Relaxed structures from a DFT study of Pb on Nb's site at the top of the slip by 1/2[1-11] on (110) in Nb (Im-3m)

They can include metastable forms and reference structures, such as a clean host or a free molecule. Learned potentials proposed many of the starting structures, and made any amorphous part.

A guest at one site (Nb107Pb), relaxed in r2SCAN with the slip held:
108
Lattice="7.6295 -5.3949 0 1.9074 10.7897 0 -1.4305 0 21.1812" pbc="T T T"
Nb 5.72 -4.043 1.063
Nb 1.916 -1.353 1.064
Nb 4.774 -1.351 1.07
Nb 7.619 -1.345 1.078
Nb 0.952 1.35 1.065
Nb 3.818 1.341 1.071
Nb 6.68 1.355 1.085
Nb 2.849 4.043 1.081
Nb 5.717 4.05 1.072
Nb 8.589 4.051 1.07
Nb 1.913 6.743 1.082
Nb 4.767 6.738 1.075
Nb 3.819 -2.702 3.396
Nb 6.672 -2.704 3.424
Nb 0.002 0 3.389
Nb 2.872 -0.016 3.413
Nb 5.725 -0.013 3.421
Nb 1.925 2.724 3.373
Nb 4.765 2.699 3.41
Nb 7.605 2.675 3.376
Nb 0.951 5.399 3.426
Nb 3.81 5.408 3.422
Nb 6.668 5.407 3.412
Nb 2.87 8.098 3.421
Nb 1.014 1.386 5.632
Nb 8.524 4.012 5.625
Nb 5.723 -4.036 5.735
Nb 1.913 -1.363 5.73
Nb 4.78 -1.359 5.738
Nb 3.836 1.338 5.718
Nb 6.675 1.367 5.749
Nb 2.855 4.031 5.743
Nb 5.693 4.057 5.723
Nb 4.765 6.752 5.741
Nb 7.633 -1.35 5.756
Nb 1.903 6.746 5.753
Pb 0.001 -0.012 7.994
Nb 3.819 -2.695 8.099
Nb 6.673 -2.584 8.116
Nb 2.962 -0.061 8.08
Nb 5.761 0.08 8.115
Nb 1.901 2.62 8.088
Nb 4.766 2.703 8.076
Nb 7.634 2.776 8.085
Nb 3.769 5.322 8.114
Nb 0.948 5.399 8.115
Nb 6.58 5.454 8.087
Nb 2.87 7.971 8.1
Nb 5.25 -2.734 10.612
Nb 4.29 -0.018 10.609
Nb 7.149 -0.027 10.622
Nb 1.444 0.051 10.573
Nb 3.35 2.724 10.595
Nb 6.204 2.662 10.596
Nb 0.481 2.756 10.635
Nb 2.387 5.416 10.621
Nb 5.248 5.397 10.608
Nb 8.088 5.367 10.576
Nb 1.425 8.043 10.625
Nb 4.276 8.128 10.603
Nb 3.328 -1.341 12.934
Nb -0.486 1.334 12.936
Nb 5.246 1.345 12.937
Nb 2.393 1.352 12.944
Nb 4.302 4.047 12.936
Nb 7.145 4.044 12.946
Nb 6.2 6.738 12.94
Nb 2.384 9.46 12.931
Nb 6.196 -1.364 12.951
Nb 1.435 4.046 12.955
Nb 0.479 6.739 12.957
Nb 3.338 6.759 12.952
Nb 5.241 -2.7 15.254
Nb 1.426 0.002 15.256
Nb 4.296 0.002 15.25
Nb 7.155 -0.002 15.263
Nb 0.477 2.693 15.254
Nb 3.346 2.692 15.252
Nb 6.204 2.7 15.253
Nb 2.382 5.391 15.261
Nb 5.242 5.395 15.252
Nb 8.106 5.395 15.256
Nb 1.434 8.097 15.257
Nb 4.283 8.098 15.252
Nb 3.34 -1.346 17.585
Nb 6.196 -1.345 17.594
Nb -0.476 1.35 17.595
Nb 2.387 1.349 17.591
Nb 5.249 1.353 17.597
Nb 1.426 4.043 17.596
Nb 4.291 4.043 17.598
Nb 7.152 4.045 17.595
Nb 0.477 6.743 17.602
Nb 3.335 6.741 17.595
Nb 6.198 6.742 17.591
Nb 2.386 9.441 17.594
Nb 5.244 -2.695 19.914
Nb 1.433 0 19.914
Nb 4.289 -0.002 19.923
Nb 7.149 0.002 19.924
Nb 0.474 2.698 19.921
Nb 3.337 2.695 19.923
Nb 6.202 2.7 19.926
Nb 2.384 5.397 19.928
Nb 5.245 5.393 19.918
Nb 8.108 5.395 19.92
Nb 1.435 8.091 19.921
Nb 4.292 8.089 19.92

A guest at one site (Nb107Pb), relaxed in r2SCAN with the slip held:
108
Lattice="7.6295 -5.3949 0 1.9074 10.7897 0 -1.4305 0 21.1812" pbc="T T T"
Nb 4.768 -1.349 1.048
Nb 8.569 4.023 1.035
Nb 2.874 4.069 1.031
Nb 5.726 -4.041 1.083
Nb 1.917 -1.349 1.082
Nb 7.622 -1.349 1.076
Nb 0.957 1.349 1.066
Nb 3.808 1.342 1.078
Nb 6.671 1.351 1.071
Nb 5.72 4.048 1.076
Nb 1.908 6.743 1.073
Nb 4.772 6.743 1.073
Nb -0.031 -0.052 3.324
Nb 1.935 2.747 3.32
Nb 3.821 -2.695 3.414
Nb 6.68 -2.701 3.413
Nb 2.858 0.005 3.414
Nb 5.718 -0.003 3.41
Nb 4.772 2.698 3.407
Nb 7.635 2.707 3.421
Nb 0.949 5.397 3.402
Nb 3.809 5.387 3.417
Nb 6.673 5.393 3.411
Nb 2.866 8.09 3.407
Nb 5.622 -4.044 5.748
Nb 1.948 -1.429 5.738
Nb 4.768 -1.348 5.737
Nb 7.585 -1.269 5.738
Nb 3.914 1.348 5.74
Pb 0.957 1.353 5.739
Nb 6.703 1.375 5.739
Nb 5.722 4.047 5.739
Nb 1.909 6.74 5.735
Nb 4.742 6.716 5.741
Nb 2.848 4.019 5.751
Nb 8.595 4.071 5.756
Nb 3.824 -2.681 8.084
Nb 6.677 -2.697 8.098
Nb 2.858 -0.002 8.091
Nb 5.715 -0.011 8.079
Nb 4.775 2.699 8.104
Nb 7.636 2.701 8.08
Nb 0.947 5.404 8.101
Nb 3.809 5.394 8.083
Nb 6.667 5.397 8.108
Nb 2.868 8.08 8.097
Nb -0.021 -0.08 8.165
Nb 1.93 2.771 8.172
Nb 5.243 -2.697 10.593
Nb 1.425 -0.007 10.595
Nb 4.292 0.002 10.586
Nb 7.147 -0.003 10.594
Nb 0.474 2.705 10.602
Nb 3.361 2.698 10.638
Nb 6.203 2.696 10.593
Nb 2.387 5.383 10.592
Nb 5.247 5.395 10.594
Nb 8.085 5.398 10.639
Nb 1.428 8.1 10.59
Nb 4.298 8.094 10.593
Nb 3.339 -1.349 12.935
Nb 6.196 -1.342 12.937
Nb 5.24 1.349 12.938
Nb 1.429 4.047 12.937
Nb 7.154 4.041 12.946
Nb 4.293 4.052 12.948
Nb 0.479 6.743 12.934
Nb 3.341 6.741 12.935
Nb 6.204 6.747 12.943
Nb 2.387 9.435 12.94
Nb 2.377 1.338 12.951
Nb -0.475 1.357 12.952
Nb 7.149 0.007 15.245
Nb 2.382 5.394 15.249
Nb 4.294 8.087 15.246
Nb 5.244 -2.693 15.255
Nb 1.432 -0.007 15.254
Nb 4.289 0.001 15.252
Nb 0.474 2.702 15.253
Nb 3.337 2.698 15.255
Nb 6.2 2.699 15.254
Nb 5.246 5.395 15.256
Nb 8.111 5.394 15.255
Nb 1.434 8.087 15.253
Nb 3.339 -1.349 17.591
Nb 6.199 -1.346 17.582
Nb -0.479 1.346 17.592
Nb 5.24 1.345 17.592
Nb 2.382 1.351 17.583
Nb 1.427 4.049 17.587
Nb 4.29 4.05 17.589
Nb 7.155 4.045 17.592
Nb 0.477 6.742 17.582
Nb 3.343 6.748 17.591
Nb 6.2 6.745 17.589
Nb 2.387 9.434 17.589
Nb 5.246 -2.698 19.915
Nb 1.435 -0.002 19.913
Nb 4.29 0.002 19.918
Nb 7.143 0 19.917
Nb 0.477 2.696 19.911
Nb 3.338 2.696 19.918
Nb 6.199 2.703 19.922
Nb 2.381 5.391 19.921
Nb 5.245 5.401 19.92
Nb 8.11 5.394 19.915
Nb 1.434 8.089 19.922
Nb 4.293 8.093 19.922

A guest at one site (Nb107Pb), relaxed in r2SCAN with the slip held:
108
Lattice="7.6295 -5.3949 0 1.9074 10.7897 0 -1.4305 0 21.1812" pbc="T T T"
Nb 0.994 1.395 0.975
Nb 8.542 3.996 0.978
Nb 5.73 -4.044 1.068
Nb 1.904 -1.353 1.068
Nb 4.767 -1.354 1.069
Nb 7.627 -1.344 1.065
Nb 3.82 1.341 1.065
Nb 6.677 1.358 1.082
Nb 2.857 4.041 1.082
Nb 5.716 4.054 1.073
Nb 1.907 6.74 1.072
Nb 4.772 6.75 1.074
Nb 3.815 -2.699 3.416
Nb 6.656 -2.6 3.418
Pb -0.001 -0.002 3.396
Nb 2.961 -0.006 3.411
Nb 5.747 0.03 3.425
Nb 1.911 2.688 3.421
Nb 4.769 2.697 3.43
Nb 7.625 2.708 3.428
Nb 0.952 5.397 3.432
Nb 3.788 5.367 3.426
Nb 6.577 5.398 3.422
Nb 2.884 7.996 3.424
Nb 5.726 -4.046 5.743
Nb 1.905 -1.351 5.747
Nb 4.781 -1.358 5.739
Nb 4.756 6.751 5.742
Nb 7.64 -1.355 5.761
Nb 3.827 1.338 5.756
Nb 0.997 1.387 5.819
Nb 6.677 1.359 5.752
Nb 2.856 4.036 5.751
Nb 8.545 4.011 5.827
Nb 5.707 4.057 5.761
Nb 1.896 6.751 5.767
Nb 3.817 -2.698 8.096
Nb 6.691 -2.708 8.086
Nb 0.001 -0.003 8.091
Nb 2.872 -0.036 8.073
Nb 5.734 -0.006 8.096
Nb 1.944 2.681 8.138
Nb 4.768 2.696 8.103
Nb 7.589 2.72 8.14
Nb 0.95 5.398 8.104
Nb 3.806 5.401 8.097
Nb 6.667 5.432 8.076
Nb 2.844 8.098 8.087
Nb 5.242 -2.706 10.583
Nb 1.423 0.019 10.587
Nb 4.278 0.007 10.583
Nb 7.149 -0.012 10.604
Nb 0.465 2.707 10.603
Nb 3.339 2.718 10.609
Nb 6.203 2.671 10.61
Nb 2.388 5.405 10.6
Nb 5.258 5.385 10.585
Nb 8.111 5.38 10.589
Nb 1.445 8.088 10.605
Nb 4.29 8.1 10.579
Nb 3.334 -1.343 12.923
Nb 6.19 -1.345 12.934
Nb -0.484 1.35 12.934
Nb 2.378 1.352 12.933
Nb 5.245 1.352 12.934
Nb 1.427 4.045 12.945
Nb 4.293 4.047 12.935
Nb 7.162 4.041 12.938
Nb 0.484 6.737 12.947
Nb 3.345 6.741 12.93
Nb 6.198 6.742 12.926
Nb 2.391 9.441 12.933
Nb 5.24 -2.689 15.237
Nb 1.428 0.002 15.236
Nb 4.284 0.007 15.243
Nb 0.47 2.7 15.247
Nb 3.336 2.699 15.247
Nb 5.249 5.39 15.24
Nb 8.108 5.393 15.243
Nb 1.438 8.083 15.247
Nb 4.294 8.089 15.239
Nb 7.151 0.003 15.252
Nb 6.206 2.698 15.254
Nb 2.389 5.389 15.257
Nb 3.339 -1.348 17.577
Nb 6.186 -1.345 17.589
Nb -0.479 1.346 17.571
Nb 2.384 1.341 17.585
Nb 5.245 1.361 17.596
Nb 1.421 4.035 17.598
Nb 4.291 4.057 17.591
Nb 7.159 4.051 17.582
Nb 0.483 6.741 17.595
Nb 3.342 6.739 17.585
Nb 6.2 6.748 17.571
Nb 2.391 9.432 17.572
Nb 5.239 -2.7 19.92
Nb 1.432 -0.015 19.917
Nb 4.286 0.003 19.922
Nb 7.147 0.003 19.924
Nb 0.493 2.715 19.876
Nb 3.334 2.699 19.92
Nb 6.181 2.683 19.879
Nb 2.383 5.394 19.928
Nb 5.249 5.408 19.925
Nb 8.112 5.394 19.904
Nb 1.442 8.092 19.925
Nb 4.295 8.089 19.896

A guest at one site (Nb107Pb), relaxed in r2SCAN with the slip held:
108
Lattice="7.6295 -5.3949 0 1.9074 10.7897 0 -1.4305 0 21.1812" pbc="T T T"
Nb 4.768 -1.347 1.082
Nb 7.598 -1.245 1.075
Pb 0.954 1.349 1.083
Nb 3.924 1.345 1.074
Nb 6.703 1.38 1.082
Nb 2.858 4.033 1.078
Nb 5.724 4.046 1.079
Nb 8.587 4.058 1.081
Nb 1.907 6.741 1.079
Nb 4.742 6.711 1.082
Nb 7.52 6.75 1.081
Nb 3.845 9.336 1.078
Nb 3.816 -2.69 3.434
Nb 6.678 -2.699 3.431
Nb 2.857 0.002 3.427
Nb 5.72 -0.006 3.431
Nb 4.776 2.696 3.435
Nb 7.635 2.702 3.427
Nb 0.95 5.394 3.438
Nb 3.811 5.389 3.424
Nb 6.673 5.401 3.44
Nb 2.863 8.089 3.44
Nb -0.037 -0.043 3.513
Nb 1.944 2.74 3.515
Nb 5.723 -4.038 5.745
Nb 7.619 -1.354 5.743
Nb 1.915 -1.345 5.744
Nb 3.817 1.345 5.739
Nb 6.672 1.348 5.745
Nb 4.773 6.743 5.746
Nb 4.766 -1.349 5.77
Nb 0.951 1.349 5.757
Nb 5.725 4.047 5.753
Nb 8.571 4.028 5.789
Nb 2.875 4.064 5.785
Nb 1.907 6.74 5.75
Nb 3.815 -2.696 8.097
Nb 6.676 -2.697 8.1
Nb 0.004 -0.006 8.1
Nb 2.862 0.001 8.095
Nb 5.716 0.001 8.095
Nb 1.906 2.701 8.098
Nb 4.77 2.696 8.092
Nb 7.633 2.707 8.088
Nb 0.938 5.401 8.089
Nb 3.812 5.387 8.088
Nb 6.676 5.394 8.095
Nb 2.875 8.086 8.09
Nb 5.244 -2.695 10.592
Nb 1.431 0 10.593
Nb 4.287 -0.001 10.593
Nb 7.152 0.002 10.588
Nb 0.476 2.703 10.592
Nb 3.341 2.698 10.591
Nb 6.199 2.697 10.589
Nb 2.386 5.395 10.586
Nb 5.247 5.393 10.59
Nb 8.109 5.395 10.595
Nb 1.429 8.091 10.588
Nb 4.29 8.087 10.589
Nb 3.337 -1.349 12.93
Nb 6.199 -1.347 12.925
Nb -0.478 1.349 12.933
Nb 5.241 1.347 12.929
Nb 2.383 1.35 12.924
Nb 1.431 4.048 12.927
Nb 4.292 4.047 12.927
Nb 7.154 4.043 12.932
Nb 0.476 6.742 12.925
Nb 3.342 6.747 12.931
Nb 6.201 6.742 12.925
Nb 2.383 9.439 12.927
Nb 5.246 -2.698 15.238
Nb 1.433 -0.002 15.235
Nb 4.291 0.001 15.238
Nb 7.143 0.001 15.242
Nb 0.476 2.698 15.235
Nb 3.338 2.695 15.241
Nb 6.2 2.703 15.246
Nb 2.381 5.39 15.244
Nb 5.246 5.401 15.242
Nb 8.11 5.394 15.24
Nb 1.436 8.089 15.244
Nb 4.293 8.091 15.241
Nb 7.138 4.024 17.544
Nb 1.444 4.067 17.54
Nb 6.19 -1.351 17.59
Nb 3.34 -1.35 17.561
Nb -0.473 1.347 17.578
Nb 2.38 1.338 17.591
Nb 5.238 1.351 17.585
Nb 4.289 4.048 17.58
Nb 0.475 6.744 17.579
Nb 3.341 6.744 17.584
Nb 6.204 6.753 17.592
Nb 2.396 9.444 17.589
Nb 0.514 2.74 19.83
Nb 8.069 5.348 19.829
Nb 5.249 -2.697 19.919
Nb 1.429 -0.001 19.919
Nb 4.29 -0.007 19.914
Nb 7.15 0.003 19.903
Nb 3.342 2.692 19.906
Nb 6.2 2.704 19.922
Nb 2.381 5.391 19.92
Nb 5.239 5.399 19.91
Nb 1.433 8.092 19.906
Nb 4.295 8.1 19.917

A guest at one site (Nb107Pb), relaxed in r2SCAN with the slip held:
108
Lattice="7.6295 -5.3949 0 1.9074 10.7897 0 -1.4305 0 21.1812" pbc="T T T"
Nb 5.726 -4.039 1.093
Nb 7.625 -1.359 1.088
Nb 4.764 -1.349 1.085
Nb 6.682 1.342 1.096
Nb 0.958 1.35 1.083
Nb 2.857 4.05 1.096
Nb 5.717 4.036 1.085
Nb 8.576 4.051 1.1
Nb 4.772 6.742 1.101
Nb 1.912 6.752 1.086
Nb 3.855 1.394 1.175
Nb 3.778 9.398 1.173
Nb 3.822 -2.693 3.425
Nb 0.004 0.01 3.424
Nb 2.858 0 3.436
Nb 5.718 -0.01 3.421
Nb 1.899 2.696 3.423
Nb 7.631 2.695 3.436
Nb 0.951 5.395 3.427
Nb 3.815 5.396 3.432
Nb 6.681 5.394 3.43
Nb 6.677 -2.699 3.451
Nb 4.781 2.717 3.467
Nb 2.849 8.075 3.469
Nb 7.628 -1.349 5.746
Nb 6.676 1.342 5.746
Nb 2.855 4.049 5.744
Nb 5.721 4.041 5.743
Nb 8.582 4.049 5.75
Nb 1.912 6.749 5.744
Nb 4.78 6.745 5.747
Nb 5.722 -4.048 5.751
Nb 1.909 -1.346 5.755
Nb 4.769 -1.35 5.751
Nb 3.811 1.348 5.752
Nb 0.95 1.351 5.753
Nb 3.816 -2.698 8.091
Nb 6.675 -2.698 8.085
Nb 0.002 -0.004 8.093
Nb 2.861 0.002 8.087
Nb 5.723 0.004 8.088
Nb 1.905 2.701 8.088
Nb 4.764 2.696 8.086
Nb 7.628 2.696 8.091
Nb 0.953 5.395 8.084
Nb 3.816 5.396 8.09
Nb 6.678 5.393 8.089
Nb 2.862 8.092 8.087
Nb 5.246 -2.697 10.585
Nb 1.43 -0.002 10.584
Nb 4.29 0.004 10.578
Nb 7.15 0.002 10.582
Nb 0.475 2.698 10.58
Nb 3.336 2.698 10.584
Nb 6.201 2.699 10.58
Nb 2.382 5.394 10.581
Nb 5.246 5.395 10.587
Nb 8.105 5.391 10.583
Nb 1.435 8.093 10.585
Nb 4.294 8.089 10.583
Nb 3.342 -1.351 12.918
Nb 6.199 -1.346 12.92
Nb -0.477 1.35 12.92
Nb 2.383 1.346 12.916
Nb 5.246 1.346 12.921
Nb 1.419 4.045 12.924
Nb 4.287 4.041 12.927
Nb 7.153 4.053 12.925
Nb 0.478 6.749 12.928
Nb 3.344 6.741 12.927
Nb 6.201 6.744 12.924
Nb 2.388 9.442 12.919
Nb 5.244 -2.696 15.22
Nb 1.434 0 15.235
Nb 4.288 -0.01 15.246
Nb 7.147 0.001 15.24
Nb 0.47 2.693 15.246
Nb 3.35 2.715 15.202
Nb 6.198 2.7 15.235
Nb 2.384 5.394 15.239
Nb 5.248 5.395 15.244
Nb 8.11 5.405 15.25
Nb 1.418 8.073 15.204
Nb 4.3 8.094 15.248
Nb 2.421 1.392 17.498
Nb 2.344 9.395 17.496
Nb 3.334 -1.35 17.588
Nb 6.195 -1.356 17.578
Nb -0.472 1.349 17.585
Nb 5.252 1.344 17.571
Nb 1.427 4.047 17.57
Nb 4.287 4.038 17.585
Nb 7.147 4.053 17.574
Nb 3.342 6.74 17.575
Nb 0.482 6.754 17.585
Nb 6.204 6.753 17.583
Nb 5.245 -2.697 19.926
Pb 1.431 0 19.926
Nb 4.402 -0.001 19.923
Nb 7.18 0.032 19.923
Nb 3.335 2.685 19.923
Nb 6.199 2.697 19.926
Nb 0.445 2.804 19.925
Nb 2.384 5.395 19.926
Nb 5.218 5.363 19.929
Nb 7.996 5.396 19.929
Nb 4.323 7.986 19.928
Nb 1.434 8.105 19.929
